Relaxed point defects in CaSnTi2O6 (Pmc21)

Each is one defect in a periodic cell, named by the atoms that it adds and removes. Nearby atoms may have rearranged, and its site needn't be the most stable one. Unless it was free, the lattice is the bulk crystal's, which may come from another functional.

Ti in place of one O atom (Ca8O47Sn8Ti17, charge +6), loosely relaxed in r2SCAN:
80
Lattice="-7.7036 5.5159 -5.6221 -7.7036 5.5159 5.6221 7.7036 5.5159 -5.6221" pbc="T T T"
O -2.046 11.212 -9.682
Ti -1.824 9.641 -8.637
O 0.079 10.085 -8.569
Ti 1.802 9.334 -8.47
O -3.855 9.688 -8.351
O 1.496 8.079 -7.217
O -1.552 8.213 -7.189
O -5.692 10.87 -6.893
O -1.999 10.9 -6.896
Sn -3.827 9.897 -6.108
Ti -5.845 7.013 -5.957
Ti -1.841 6.936 -5.889
Ca -0.003 9.688 -5.882
Ti -5.823 12.466 -5.892
Ti 1.844 6.801 -5.756
Ti 5.943 6.764 -5.782
O -3.9 6.855 -5.576
O -7.693 12.042 -5.564
O -0.014 6.64 -5.549
O 3.85 7.021 -5.522
O -3.873 12.479 -5.54
O -7.626 6.568 -5.406
O 1.732 8.462 -4.465
O -9.318 13.907 -4.376
O -6.094 13.898 -4.399
O -1.9 8.3 -4.282
O -1.962 5.616 -4.19
O -5.829 8.165 -4.217
O 2 5.719 -4.078
O -5.628 11.137 -4.035
O -2.125 11.185 -4.027
Sn -3.767 7.427 -3.553
Sn -3.86 12.308 -3.317
Ca -7.734 12.324 -3.156
Ti -1.865 4.184 -3.111
Sn 3.866 6.596 -3.143
Ca -0.046 6.899 -3.096
Ti 1.892 9.64 -3.065
Ti 1.849 4.161 -3.006
Ca -7.771 6.962 -2.993
Ti -5.859 9.665 -2.965
Ti -9.599 9.701 -2.944
Ti -1.823 9.719 -2.948
O -7.717 9.924 -2.898
O -0.004 9.965 -2.928
O -3.972 4.252 -2.848
O -0.022 4.48 -2.77
O -11.579 9.663 -2.726
O -3.861 9.398 -2.634
O 1.51 2.672 -1.613
O -9.327 8.195 -1.551
O 1.58 8.157 -1.602
Ti -3.957 5.635 -1.539
O -6.215 8.199 -1.474
O -1.537 8.178 -1.524
O -1.733 2.653 -1.401
O -5.781 5.405 -1.33
O -2.06 5.431 -1.34
O -9.697 10.909 -1.319
O -5.689 10.83 -1.235
O -1.97 10.812 -1.248
O -13.452 10.876 -1.193
Ca -0.055 4.19 -0.361
Sn -3.872 9.672 -0.423
Sn -11.583 9.899 -0.416
Ca 0.064 9.636 -0.286
Ca -7.783 9.698 -0.259
Ti -9.629 6.968 -0.221
O -3.897 6.99 -0.164
Ti -1.768 7.008 -0.156
Ti -6.007 7.037 -0.093
Sn -3.528 3.536 0.127
O -7.769 6.528 0.103
O -1.819 2.925 1.239
O -6.132 8.433 1.243
O -9.347 8.358 1.266
O -2.102 5.682 1.519
O -5.658 5.737 1.567
Sn -3.871 6.709 2.346
Ca -7.768 6.918 2.487

Ti in place of one O atom (Ca8O47Sn8Ti17, charge +5, atomic moments summing to 0.9 μB), loosely relaxed in r2SCAN:
80
Lattice="-7.7036 5.5159 -5.6221 -7.7036 5.5159 5.6221 7.7036 5.5159 -5.6221" pbc="T T T"
O -2.046 11.222 -9.7
Ti -1.802 9.665 -8.652
O 0.111 10.105 -8.654
Ti 1.817 9.332 -8.434
O -3.845 9.694 -8.378
O 1.459 8.056 -7.209
O -1.528 8.19 -7.193
O -5.697 10.873 -6.919
O -1.982 10.875 -6.914
Sn -3.843 9.918 -6.105
Ti -1.819 6.932 -5.893
Ti -5.867 7.031 -5.948
Ca -0.028 9.694 -5.86
Ti -5.849 12.472 -5.89
Ti 1.866 6.772 -5.78
O -7.676 12.036 -5.568
O -3.872 12.429 -5.568
O -7.654 6.579 -5.478
O -0.01 6.606 -5.532
O -3.912 6.833 -5.547
O 3.843 7.129 -5.539
O 1.751 8.538 -4.448
O -9.315 13.916 -4.378
O -6.057 13.88 -4.385
O -5.892 8.168 -4.26
O -1.868 8.314 -4.282
O -2.016 5.662 -4.139
O 2.034 5.743 -4.091
O -9.771 11.238 -4.056
O -5.608 11.105 -4.041
O -2.139 11.187 -4.031
Sn -3.654 7.315 -3.516
Sn -3.883 12.332 -3.351
Ca -7.717 12.327 -3.188
Ti -1.865 4.169 -3.08
Sn 3.888 6.542 -3.105
Ca -0.029 6.899 -3.096
Ca -7.788 6.961 -3.06
Ti 1.853 4.155 -3.037
Ti -5.824 9.604 -2.994
Ti -9.542 9.689 -2.967
O -0.013 4.494 -2.855
Ti -1.873 9.739 -2.93
Ti 1.816 9.713 -2.925
O -7.695 9.945 -2.86
O -0.036 10.02 -2.871
O -3.973 4.248 -2.849
O -3.862 9.355 -2.64
O -1.57 2.583 -1.59
O 1.533 2.677 -1.626
O -9.314 8.178 -1.594
O 1.542 8.176 -1.599
O -6.202 8.166 -1.515
O -1.569 8.175 -1.53
Ti -3.931 5.528 -1.422
O -5.811 5.313 -1.276
O -2.015 5.35 -1.317
O -9.735 10.878 -1.295
O -13.413 10.847 -1.182
O -5.655 10.823 -1.233
O -2.063 10.836 -1.238
Ca -0.079 4.195 -0.393
Sn -3.828 9.665 -0.399
Ca -7.746 9.657 -0.275
Sn -11.53 9.925 -0.339
Ti -1.824 1.389 -0.24
Ti -9.599 6.967 -0.233
Ti -1.802 6.974 -0.168
Ca -0.001 9.662 -0.209
Ti -5.958 6.99 -0.141
O -3.88 6.981 -0.081
O -7.782 6.539 0.106
Sn -3.893 3.646 0.532
O -1.781 2.976 1.165
O -9.386 8.404 1.207
O -6.109 8.442 1.225
O -5.66 5.761 1.626
Sn -3.845 6.794 2.332
Ca -7.765 6.958 2.45
O -3.867 4.06 2.719

Ti in place of one Ca atom (Ca7O48Sn8Ti17, charge +2), relaxed in r2SCAN:
80
Lattice="-7.7036 5.5159 -5.6221 -7.7036 5.5159 5.6221 7.7036 5.5159 -5.6221" pbc="T T T"
O -2.083 11.143 -9.633
Ti -1.845 9.604 -8.615
Ti 1.846 9.604 -8.615
O 0.001 10 -8.377
O -3.85 9.516 -8.236
O -1.589 8.122 -7.17
O 1.589 8.122 -7.17
O -5.841 10.748 -6.796
O -2.014 10.827 -6.823
Sn -3.836 9.814 -6.011
Ca 0 9.645 -5.927
Ti -1.872 6.916 -5.806
Ti 1.875 6.917 -5.806
Ti -5.896 6.994 -5.774
Ti -5.826 12.454 -5.754
O -7.702 11.738 -5.581
O 0 6.535 -5.528
O -3.873 7.046 -5.486
O 3.871 7.045 -5.486
O -3.906 12.393 -5.519
O -7.704 6.521 -5.417
O -9.221 13.857 -4.369
O -6.184 13.858 -4.369
O -1.598 8.422 -4.347
O 1.598 8.422 -4.347
O -9.389 8.325 -4.23
O -6.018 8.326 -4.231
O -5.62 5.627 -4.011
O -2.082 5.693 -4.009
O 2.082 5.692 -4.008
O -2.023 11.192 -4.025
O -9.736 11.203 -3.95
O -5.67 11.204 -3.949
Sn -3.921 6.841 -3.284
Sn 3.922 6.842 -3.285
Ca 0.001 7 -3.158
Sn -3.853 12.17 -3.212
Ca -7.702 12.344 -3.077
Ti -2.013 4.127 -3.048
Ti 2.015 4.127 -3.048
Ca -7.702 6.894 -3.05
Ti -9.552 9.632 -2.957
Ti -5.854 9.633 -2.958
Ti -1.857 9.644 -2.995
Ti 1.857 9.643 -2.995
O 0.001 4.621 -2.76
O -7.704 9.977 -2.655
O 0 9.992 -2.704
O -3.852 4 -2.615
O -11.586 9.622 -2.643
O -3.822 9.621 -2.643
O -9.316 8.137 -1.485
O -6.092 8.137 -1.485
O -1.564 8.108 -1.499
O 1.564 8.107 -1.499
O -1.35 2.784 -1.424
O 1.354 2.783 -1.426
O -1.861 5.233 -1.174
O -5.69 5.31 -1.2
O -9.769 10.853 -1.165
O -5.64 10.853 -1.165
O -13.402 10.952 -1.201
O -2.007 10.954 -1.202
Ti 0.001 4.462 -0.944
Sn -3.866 4.302 -0.388
Sn -11.604 9.853 -0.435
Sn -3.805 9.854 -0.435
Ca -7.703 9.645 -0.257
Ca -0.001 9.707 -0.284
Ti -1.805 1.479 -0.151
Ti -9.564 6.885 -0.181
Ti -5.843 6.885 -0.182
Ti -1.876 6.939 -0.131
O -7.704 6.537 0.079
O -3.796 6.875 0.102
O -9.298 8.392 1.313
O -6.109 8.392 1.312
O -5.681 5.676 1.597
Sn -3.85 6.651 2.411
Ca -7.703 6.89 2.514

Ti in place of one Ca atom (Ca7O48Sn8Ti17, charge +1, atomic moments summing to 0.9 μB), loosely relaxed in r2SCAN:
80
Lattice="-7.7036 5.5159 -5.6221 -7.7036 5.5159 5.6221 7.7036 5.5159 -5.6221" pbc="T T T"
O -2.082 11.148 -9.629
Ti -1.854 9.599 -8.618
Ti 1.855 9.6 -8.618
O 0 10.001 -8.369
O -3.856 9.515 -8.246
O -1.581 8.122 -7.168
O 1.581 8.122 -7.168
O -5.755 10.796 -6.815
O -2.016 10.836 -6.82
Sn -3.849 9.829 -6.033
Ca 0 9.649 -5.929
Ti -1.873 6.915 -5.805
Ti 1.875 6.915 -5.806
Ti -5.887 6.974 -5.77
Ti -5.833 12.429 -5.782
O -7.703 11.786 -5.587
O 0 6.53 -5.523
O -3.871 7.033 -5.488
O 3.87 7.034 -5.488
O -3.885 12.423 -5.492
O -7.703 6.513 -5.416
O -9.233 13.864 -4.361
O -6.172 13.865 -4.361
O -1.589 8.421 -4.346
O 1.589 8.42 -4.345
O -9.382 8.32 -4.227
O -6.024 8.321 -4.228
O -5.622 5.632 -4.007
O -2.091 5.701 -4.025
O 2.092 5.701 -4.025
O -9.739 11.199 -3.96
O -5.667 11.199 -3.96
O -2.021 11.198 -4.01
Sn -3.916 6.826 -3.283
Sn 3.919 6.826 -3.283
Sn -3.853 12.201 -3.232
Ca 0 6.978 -3.148
Ca -7.702 12.355 -3.099
Ti -1.959 4.149 -3.031
Ti 1.959 4.149 -3.032
Ca -7.702 6.885 -3.045
Ti -9.556 9.633 -2.961
Ti -5.848 9.632 -2.962
Ti -1.858 9.64 -2.992
Ti 1.859 9.64 -2.992
O 0 4.613 -2.797
O -7.703 9.986 -2.669
O 0 10.001 -2.701
O -3.847 3.999 -2.623
O -11.582 9.606 -2.638
O -3.825 9.606 -2.638
O -9.302 8.141 -1.481
O -6.105 8.14 -1.481
O -1.563 8.118 -1.503
O 1.562 8.119 -1.504
O -1.38 2.749 -1.425
O 1.383 2.748 -1.426
O -5.688 5.32 -1.198
O -1.949 5.281 -1.194
O -13.401 10.931 -1.194
O -9.762 10.853 -1.171
O -5.646 10.853 -1.17
O -2.008 10.933 -1.194
Ti 0.001 4.38 -0.871
Sn -3.854 4.315 -0.41
Sn -11.597 9.845 -0.429
Sn -3.81 9.844 -0.429
Ca -7.703 9.648 -0.256
Ca 0 9.691 -0.28
Ti -9.567 6.893 -0.173
Ti -5.838 6.893 -0.174
Ti -1.869 6.912 -0.16
Ti -1.814 1.459 -0.147
O -7.704 6.534 0.091
O -3.819 6.906 0.13
O -9.296 8.395 1.317
O -6.111 8.396 1.316
O -5.682 5.683 1.612
Sn -3.85 6.684 2.391
Ca -7.702 6.89 2.515

Ti in place of one Sn atom (Ca8O48Sn7Ti17, charge +2), loosely relaxed in r2SCAN:
80
Lattice="-7.7036 5.5159 -5.6221 -7.7036 5.5159 5.6221 7.7036 5.5159 -5.6221" pbc="T T T"
O -2.017 11.247 -9.55
Ti 1.865 9.632 -8.624
Ti -1.854 9.657 -8.592
O -3.854 9.585 -8.3
O 0.024 9.991 -8.284
O -1.599 8.117 -7.162
O 1.666 8.077 -7.127
O -5.682 10.833 -6.76
O -2.027 10.833 -6.76
Sn -3.854 9.788 -6.038
Ca 0.019 9.655 -5.922
Ti -5.853 6.888 -5.824
Ti -1.854 6.887 -5.824
Ti -5.829 12.435 -5.807
Ti 1.917 6.919 -5.718
O 0.052 6.465 -5.621
O -3.854 6.962 -5.488
O -7.714 12.058 -5.498
O 3.849 7.089 -5.353
O -3.854 12.502 -5.44
O -9.281 8.422 -4.357
O -6.203 8.403 -4.374
O -1.504 8.403 -4.375
O 1.573 8.421 -4.358
O -6.112 13.911 -4.327
O -9.277 13.975 -4.339
O -5.716 5.672 -4.035
O -1.992 5.672 -4.035
O 2.012 5.731 -3.927
O -5.629 11.181 -3.914
O -2.079 11.181 -3.915
Sn -3.854 6.652 -3.261
Sn -3.854 12.327 -3.235
Sn 3.85 6.735 -3.141
Ca -7.724 6.864 -3.113
Ca 0.017 6.864 -3.112
Ca -7.706 12.456 -3.091
Ti -1.868 4.116 -3.001
Ti 1.852 4.141 -2.97
Ti -5.934 9.587 -3.019
Ti -1.773 9.586 -3.021
Ti -9.624 9.679 -3.019
O -3.854 4.073 -2.691
O -0.029 4.475 -2.661
O -11.557 9.476 -2.679
O -7.729 10.083 -2.715
O 0.021 10.083 -2.715
O -3.853 9.288 -2.639
O -6.201 8.133 -1.574
O -1.506 8.133 -1.574
O -1.671 2.562 -1.504
O 1.594 2.601 -1.54
O -9.3 8.127 -1.53
O 1.591 8.127 -1.53
O -5.601 5.396 -1.174
O -2.108 5.397 -1.175
O -13.336 10.852 -1.242
O -9.779 10.852 -1.242
O -5.369 10.623 -0.961
O -2.338 10.624 -0.961
Ti -3.854 9.549 -0.839
Sn -3.854 4.19 -0.452
Sn -11.558 9.796 -0.44
Ca -0.023 4.139 -0.299
Ca -7.73 9.624 -0.289
Ca 0.022 9.625 -0.289
Ti -9.582 6.919 -0.184
Ti -5.874 6.954 -0.193
Ti -1.834 6.954 -0.192
Ti -1.921 1.402 -0.097
O -0.056 0.95 0.001
O -3.854 7.703 -0.018
O -7.698 6.542 0.125
O -9.3 8.395 1.296
O -6.134 8.459 1.284
O -5.527 5.728 1.561
O -2.181 5.729 1.561
Sn -3.854 6.931 2.399
Ca -7.706 6.94 2.532
Ti -5.787 4.163 2.604

Sn in place of one O atom (Ca8O47Sn9Ti16, charge +2), loosely relaxed in r2SCAN:
80
Lattice="-7.7036 5.5159 -5.6221 -7.7036 5.5159 5.6221 7.7036 5.5159 -5.6221" pbc="T T T"
O -2.042 11.101 -9.654
Ti -1.837 9.562 -8.588
O 0.021 9.92 -8.441
O -3.814 9.672 -8.202
O -1.531 8.152 -7.141
O 1.697 8.223 -7.138
O -5.671 10.843 -6.79
O -1.963 10.841 -6.791
Ca 0.049 9.656 -5.919
Sn -3.789 9.839 -5.934
Ti -5.838 6.871 -5.802
Ti 1.975 7.022 -5.754
Ti -5.81 12.435 -5.796
Ti -1.805 6.99 -5.737
O 0.102 6.639 -5.52
O -3.793 7.043 -5.478
O -3.853 12.464 -5.467
O -7.681 12 -5.427
O 3.982 7.338 -5.283
O -9.046 8.241 -4.54
O -6.051 13.945 -4.374
O -6.155 8.441 -4.274
O -1.567 8.423 -4.309
O 1.589 8.466 -4.316
O -9.327 13.806 -4.3
O -5.667 5.73 -4.067
O -1.951 5.719 -4.016
O 2.154 5.673 -3.985
O -5.691 11.227 -3.889
O -2.095 11.209 -3.945
Sn -3.773 6.802 -3.315
Ca -7.69 6.786 -3.165
Sn -3.845 12.332 -3.223
Ti -5.798 4.175 -3.058
Ca 0.032 6.925 -3.075
Ca -7.523 12.664 -3.055
Ti -1.842 4.131 -2.991
Sn 3.91 6.437 -3.049
Ti 1.903 4.074 -2.877
Ti -5.724 9.619 -2.94
Ti -1.868 9.657 -2.934
Ti 1.779 9.667 -2.947
O 0.061 4.508 -2.832
O -3.842 4.173 -2.708
O -3.854 9.44 -2.625
O -11.712 9.473 -2.582
Sn -8.748 9.815 -2.631
O -0.038 10.076 -2.632
O -1.542 2.614 -1.63
O 1.619 2.651 -1.52
O -1.563 8.131 -1.489
O 1.523 8.11 -1.502
O -9.051 8.066 -1.428
O -6.219 8.282 -1.448
O -1.953 5.347 -1.273
O -5.791 5.45 -1.302
O -2.141 10.813 -1.183
O -13.293 10.864 -1.192
O -9.648 10.857 -1.061
O -5.522 10.955 -1.12
Sn -3.955 4.709 -0.66
Sn -3.824 9.701 -0.389
Sn -11.492 9.792 -0.435
Ti -1.868 1.42 -0.262
Ca 0.041 4.111 -0.334
Ca -0.032 9.639 -0.262
Ti -5.926 7.019 -0.15
Ti -9.505 6.901 -0.123
Ti -1.774 6.873 -0.147
O 0.033 0.941 -0.043
O -3.92 6.909 -0.004
Ca -7.546 9.807 0.169
O -7.684 6.457 0.251
O -9.283 8.419 1.286
O -6.043 8.378 1.336
O -2.277 5.504 1.411
Ti -3.035 3.532 1.52
O -5.63 5.685 1.64
Sn -3.841 6.733 2.312
Ca -7.692 6.899 2.583

Sn in place of one O atom (Ca8O47Sn9Ti16, charge +4), loosely relaxed in r2SCAN:
80
Lattice="-7.7036 5.5159 -5.6221 -7.7036 5.5159 5.6221 7.7036 5.5159 -5.6221" pbc="T T T"
Ti -1.916 9.59 -8.587
Ti 1.738 9.594 -8.606
O -0.063 10.059 -8.38
O -3.854 9.427 -8.262
O 1.533 8.177 -7.198
O -1.584 8.157 -7.149
O -5.593 10.891 -6.839
O -2.113 10.891 -6.839
Sn -3.853 9.782 -6.005
Ca -0.058 9.661 -5.937
Ti -5.848 6.922 -5.807
Ti -1.858 6.922 -5.807
Ti 1.816 6.967 -5.844
Ti -5.787 12.46 -5.832
O -7.725 6.536 -5.541
O 0.019 6.536 -5.542
O 3.85 7 -5.501
O -7.654 12.025 -5.516
O -3.853 12.617 -5.468
O -3.853 6.935 -5.448
O -9.314 8.402 -4.343
O 1.608 8.403 -4.344
O -6.158 8.456 -4.332
O -1.548 8.457 -4.332
O -9.317 13.897 -4.317
O -6.16 13.921 -4.348
O 2.212 5.614 -4.085
O 5.488 5.614 -4.084
O -9.804 11.204 -4.073
O -5.75 5.676 -4.048
O -1.955 5.676 -4.048
O -5.575 11.211 -4.009
O -2.13 11.211 -4.008
Sn -3.852 6.233 -3.448
Sn 3.851 6.898 -3.155
Sn -3.852 12.387 -3.237
Ca -7.699 6.917 -3.11
Ca -0.005 6.917 -3.11
Ca -7.74 12.452 -3.094
Ti -1.74 4.079 -2.983
Ti 1.913 4.074 -2.965
Ti -9.616 9.64 -3.017
Ti 1.911 9.639 -3.017
Ti -6.002 9.731 -3.01
Ti -1.703 9.73 -3.01
O -3.854 4.184 -2.751
O 0.06 4.544 -2.757
O -11.556 9.532 -2.683
O -7.759 10.095 -2.722
O 0.054 10.094 -2.723
Sn -3.854 8.314 -1.783
O -1.535 2.662 -1.574
O 1.586 8.167 -1.55
O 1.581 2.641 -1.527
O -6.098 8.132 -1.52
O -1.609 8.132 -1.52
O -9.292 8.167 -1.549
O -5.717 5.33 -1.207
O -1.991 5.33 -1.207
O -13.35 10.905 -1.24
O -9.763 10.905 -1.239
O -5.613 10.911 -1.241
O -2.092 10.912 -1.24
Sn -3.854 4.325 -0.469
Sn -11.557 9.815 -0.483
Ca 0.056 4.145 -0.314
Ca -7.704 9.665 -0.267
Ca -0.003 9.664 -0.268
Ti -1.818 1.452 -0.22
Ti -9.621 6.944 -0.209
Ti -5.947 6.82 -0.116
Ti -1.759 6.82 -0.117
O -3.853 7.061 -0.055
O -7.756 6.508 0.108
Sn -3.852 10.325 0.091
O -9.25 8.405 1.275
O -6.093 8.381 1.305
O -5.604 5.687 1.549
Sn -3.852 6.823 2.378
Ca -7.67 6.936 2.53

Sn in place of one O atom (Ca8O47Sn9Ti16, charge -2), relaxed in r2SCAN:
80
Lattice="-7.7036 5.5159 -5.6221 -7.7036 5.5159 5.6221 7.7036 5.5159 -5.6221" pbc="T T T"
O -1.972 11.217 -9.635
Ti 1.924 9.575 -8.812
Ti -1.828 9.644 -8.632
O 0.047 9.989 -8.391
O -3.823 9.687 -8.296
O 1.548 7.98 -7.29
O -1.594 8.148 -7.167
O -5.652 10.8 -6.77
O -1.996 10.867 -6.807
Sn -3.811 9.858 -6.046
Ca -0.134 9.626 -5.916
Ti -5.832 6.914 -5.806
Ti 1.806 6.927 -5.832
Ti -1.939 6.956 -5.794
Ti -5.9 12.447 -5.81
O -7.678 6.552 -5.556
O -7.75 11.963 -5.581
O -0.06 6.57 -5.493
O 3.786 6.735 -5.476
O -3.854 7.039 -5.545
O -3.86 12.473 -5.446
O 1.589 8.515 -4.457
O -6.24 13.85 -4.532
O -1.62 8.456 -4.372
O -6.125 8.454 -4.322
O -9.262 13.886 -4.343
O -9.029 8.397 -4.189
O -5.634 5.696 -4.116
O -2.131 5.729 -3.969
O -5.722 11.239 -3.982
O -2.018 11.242 -3.991
O 1.958 5.783 -3.919
Sn 3.833 6.61 -3.195
Sn -3.892 6.807 -3.202
Sn -3.884 12.291 -3.201
Ca -7.699 12.465 -3.167
O -3.798 3.67 -3.07
Ca -7.647 6.843 -3.11
Ca -0.055 6.941 -3.13
Ti -1.947 4.091 -2.988
Ti 1.869 9.648 -3.009
Ti -5.837 9.672 -2.955
Ti -1.896 9.67 -2.975
Ti 1.785 4.233 -2.87
Ti -9.462 9.58 -2.823
O -0.026 4.594 -2.694
O -11.577 9.467 -2.71
O -0.018 10.003 -2.734
O -7.735 10.186 -2.672
O -3.883 9.63 -2.637
O -1.461 2.592 -1.629
O -1.603 8.111 -1.586
O 1.545 8.084 -1.615
O -6.282 8.204 -1.579
O 1.589 2.637 -1.531
O -9.276 8.166 -1.492
O -2.109 5.245 -1.208
O -13.363 10.84 -1.202
O -9.788 10.858 -1.186
O -2.013 10.851 -1.195
O -5.754 10.787 -1.126
Sn -5.097 5.182 -1.01
Sn -11.592 9.769 -0.483
Ca -0.035 9.683 -0.353
Sn -3.847 9.963 -0.377
Ca 0.09 4.134 -0.285
Ti -1.864 1.468 -0.157
Ti -1.926 6.931 -0.213
Ca -7.761 9.781 -0.228
Ti -9.561 6.941 -0.103
Ti -5.99 7.277 -0.028
Sn -3.167 3.869 0.105
O -7.711 6.516 0.122
O -3.807 7.195 0.171
O -9.189 8.441 1.225
O -6.165 8.511 1.396
O -2.232 5.461 1.463
O -5.664 5.789 1.749
Sn -3.842 6.776 2.324
Ca -7.709 6.887 2.57

Sn in place of one O atom (Ca8O47Sn9Ti16, charge +3, atomic moments summing to 0.9 μB), relaxed in r2SCAN:
80
Lattice="-7.7036 5.5159 -5.6221 -7.7036 5.5159 5.6221 7.7036 5.5159 -5.6221" pbc="T T T"
Ti -1.92 9.585 -8.584
Ti 1.727 9.598 -8.598
O -0.07 10.074 -8.364
O -3.853 9.413 -8.254
O -1.573 8.152 -7.151
O 1.521 8.176 -7.195
O -5.575 10.884 -6.833
O -2.132 10.884 -6.833
Sn -3.853 9.769 -6.004
Ca -0.053 9.666 -5.919
Ti -5.857 6.924 -5.799
Ti -1.848 6.924 -5.799
Ti 1.813 6.974 -5.833
Ti -5.789 12.448 -5.82
O -7.725 6.521 -5.53
O 0.019 6.521 -5.529
O -3.853 6.91 -5.456
O 3.85 7 -5.506
O -7.647 12.032 -5.533
O -3.853 12.664 -5.465
O -9.312 8.386 -4.344
O -6.151 8.448 -4.349
O -1.554 8.449 -4.349
O 1.606 8.387 -4.344
O -9.302 13.913 -4.322
O -6.172 13.931 -4.343
O 2.228 5.615 -4.075
O 5.473 5.615 -4.075
O -9.795 11.225 -4.075
O -5.754 5.677 -4.041
O -1.952 5.677 -4.041
O -5.555 11.227 -4.021
O -2.15 11.227 -4.019
Sn -3.853 6.225 -3.448
Sn 3.851 6.921 -3.168
Sn -3.853 12.402 -3.243
Ca -7.692 6.928 -3.099
Ca -0.013 6.929 -3.099
Ca -7.741 12.442 -3.106
Ti -1.729 4.082 -2.975
Ti 1.918 4.069 -2.962
Ti -9.6 9.628 -2.987
Ti 1.896 9.628 -2.988
Ti -5.983 9.729 -3.012
Ti -1.722 9.729 -3.012
O -3.854 4.18 -2.753
O -7.751 10.091 -2.751
O 0.067 4.558 -2.741
O -11.557 9.591 -2.712
O 0.046 10.091 -2.75
Sn -3.853 8.326 -1.812
O -1.523 2.661 -1.572
O 1.57 2.636 -1.529
O -6.107 8.125 -1.522
O -1.6 8.125 -1.523
O -9.3 8.164 -1.548
O 1.594 8.164 -1.549
O -5.711 5.32 -1.205
O -1.996 5.32 -1.205
O -13.37 10.896 -1.236
O -9.743 10.896 -1.236
O -5.624 10.911 -1.239
O -2.082 10.911 -1.238
Sn -3.854 4.32 -0.463
Sn -11.557 9.817 -0.496
Ca 0.05 4.15 -0.296
Ca -7.693 9.653 -0.288
Ca -0.014 9.653 -0.289
Ti -1.815 1.458 -0.21
Ti -9.62 6.933 -0.197
Ti -5.929 6.821 -0.108
Ti -1.778 6.82 -0.108
O -3.853 7.078 -0.081
O -7.763 6.515 0.091
Sn -3.853 10.324 0.083
O -9.238 8.415 1.28
O -6.108 8.397 1.3
O -5.614 5.708 1.548
Sn -3.852 6.756 2.399
Ca -7.668 6.926 2.517

Sn in place of one O atom (Ca8O47Sn9Ti16, charge +5, atomic moments summing to 0.7 μB), loosely relaxed in r2SCAN:
80
Lattice="-7.7036 5.5159 -5.6221 -7.7036 5.5159 5.6221 7.7036 5.5159 -5.6221" pbc="T T T"
Ti -1.937 9.556 -8.596
Ti 1.731 9.62 -8.612
O -0.085 10.07 -8.433
O -3.853 9.343 -8.245
O -1.567 8.149 -7.153
O 1.512 8.203 -7.197
O -5.567 10.898 -6.864
O -2.14 10.899 -6.864
Ca -0.086 9.672 -5.95
Sn -3.853 9.766 -5.992
Ti -5.868 6.912 -5.813
Ti -1.838 6.912 -5.813
Ti 1.817 7.024 -5.842
Ti -5.767 12.463 -5.841
O -7.749 6.526 -5.538
O 0.042 6.525 -5.539
O -3.853 6.94 -5.467
O 3.85 7.063 -5.535
O -7.621 12.018 -5.498
O -3.853 12.656 -5.484
O -9.321 8.372 -4.328
O 1.614 8.372 -4.33
O -6.159 8.457 -4.335
O -1.548 8.457 -4.334
O -9.332 13.865 -4.323
O -6.143 13.936 -4.344
O 2.328 5.534 -4.146
O 5.372 5.534 -4.146
O -9.765 11.182 -4.063
O -5.748 5.721 -4.034
O -1.959 5.721 -4.034
O -5.531 11.198 -4.008
O -2.173 11.199 -4.008
Sn -3.853 6.29 -3.479
Sn 3.851 6.879 -3.16
Sn -3.853 12.432 -3.243
Ca -7.681 6.929 -3.095
Ca -0.023 6.929 -3.095
Ca -7.718 12.449 -3.084
Ti 1.936 4.039 -2.974
Ti -1.733 4.105 -2.989
Ti -9.614 9.629 -3
Ti 1.909 9.629 -3.001
Ti -6.001 9.722 -3.01
Ti -1.705 9.722 -3.01
O 0.082 4.554 -2.81
O -3.854 4.267 -2.741
O -11.556 9.562 -2.674
O -7.741 10.089 -2.721
O 0.035 10.087 -2.721
O -1.514 2.688 -1.573
Sn -3.853 8.245 -1.635
O 1.564 2.633 -1.531
O -6.083 8.137 -1.501
O -1.623 8.137 -1.501
O -9.282 8.172 -1.546
O 1.577 8.171 -1.546
O -5.554 10.934 -1.262
O -2.151 10.935 -1.261
O -5.756 5.339 -1.21
O -1.951 5.339 -1.21
O -13.376 10.893 -1.231
O -9.738 10.893 -1.23
Sn -3.854 4.371 -0.469
Sn -11.557 9.816 -0.466
Ca 0.084 4.156 -0.328
Ti -1.82 1.508 -0.219
Ti -9.641 6.947 -0.219
Ca -7.687 9.661 -0.249
Ca -0.02 9.661 -0.249
Ti -5.993 6.797 -0.086
Ti -1.713 6.796 -0.086
O -3.853 6.955 -0.013
Sn -3.853 10.417 -0.006
O -7.789 6.501 0.125
O -6.079 8.349 1.299
O -9.267 8.42 1.278
O -5.643 5.666 1.559
Sn -3.853 6.774 2.402
Ca -7.692 6.932 2.538
